Relaxed surfaces of La5Ni4C4 (I-4m2)

Miller indices refer to the conventional cell with roughly a = 3.7 Å, c = 37.3 Å. A slab's termination, or an adsorbate's site, needn't be the most stable one. Unless it was free, the lattice is the bulk crystal's, which may come from another functional.

A (001) slab (4 C, 5 La and 4 Ni atoms), relaxed in r2SCAN:
13
Lattice="3.6903 0 0 0 3.6903 0 0 0 30.7011" pbc="T T F"
La 0 0 7.865
Ni 1.845 1.845 9.543
C 0 1.845 9.582
La 0 0 11.547
C 1.845 0 13.44
Ni 1.845 1.845 13.43
La 0 0 15.351
C 0 1.845 17.261
Ni 1.845 1.845 17.271
La 0 0 19.154
C 1.845 0 21.119
Ni 1.845 1.845 21.158
La 0 0 22.836
